Relaxed structures from a DFT study of one Mo atom on free-standing graphene with a divacancy

They can include metastable forms and reference structures, such as a clean host or a free molecule. Learned potentials proposed many of the starting structures, and made any amorphous part.

A slab (C70Mo), relaxed in r2SCAN+rVV10:
71
Lattice="14.7285 0 0 -7.3642 12.7552 0 0 0 14" pbc="T T F"
C 3.086 3.925 6.445
C 5.538 3.895 6.426
C 1.854 4.636 6.441
C 4.308 4.613 6.409
C 6.768 4.596 6.427
C -0.622 6.043 6.442
C 1.839 6.038 6.403
C 4.295 6.023 6.391
C 6.759 6.011 6.423
C 0.602 6.744 6.415
C 3.066 6.733 6.39
C 5.523 6.717 6.41
C 3.053 8.143 6.411
C 0.594 8.16 6.42
C -0.634 8.869 6.449
C 1.824 8.86 6.425
C 9.217 0.345 6.519
C 4.28 0.37 6.546
C 6.75 0.355 6.488
C 4.309 1.785 6.502
C 6.766 1.771 6.473
C 9.228 1.758 6.52
C 3.1 2.516 6.512
C 5.542 2.484 6.459
C 8 2.469 6.479
C -1.822 3.893 6.537
C 0.627 3.943 6.505
C 7.995 3.887 6.458
C 10.455 3.884 6.509
C -0.611 4.625 6.49
C 9.225 4.591 6.47
C 11.673 4.6 6.5
C -3.069 6.024 6.468
C 9.213 6.009 6.459
C -1.852 6.746 6.452
C 7.983 6.713 6.451
C 10.431 6.732 6.47
C 5.507 8.12 6.451
C 7.972 8.13 6.498
C -4.312 8.156 6.498
C -1.864 8.164 6.46
C 4.276 8.831 6.453
C 6.735 8.812 6.516
C -3.094 8.872 6.502
C 9.183 8.863 6.54
C 4.262 10.24 6.524
C -3.11 10.298 6.546
C -0.639 10.286 6.471
C 1.82 10.271 6.461
C -1.866 10.998 6.51
C 0.595 10.985 6.472
C 3.052 10.971 6.512
C -1.855 12.411 6.511
C 0.612 12.4 6.49
C 1.885 1.827 6.63
C 11.695 1.751 6.644
C 0.637 2.547 6.628
C 10.471 2.458 6.555
C 12.936 2.465 6.648
C 6.724 10.208 6.642
C -5.575 10.291 6.649
C 5.476 10.928 6.646
C -4.334 11.005 6.637
C -4.335 12.436 6.649
C 3.081 12.385 6.557
C 11.697 0.319 6.661
C 1.842 0.441 6.76
C -0.541 1.816 6.761
C 7.903 10.939 6.77
C 5.52 12.315 6.776
Mo 0.002 0.004 7.61
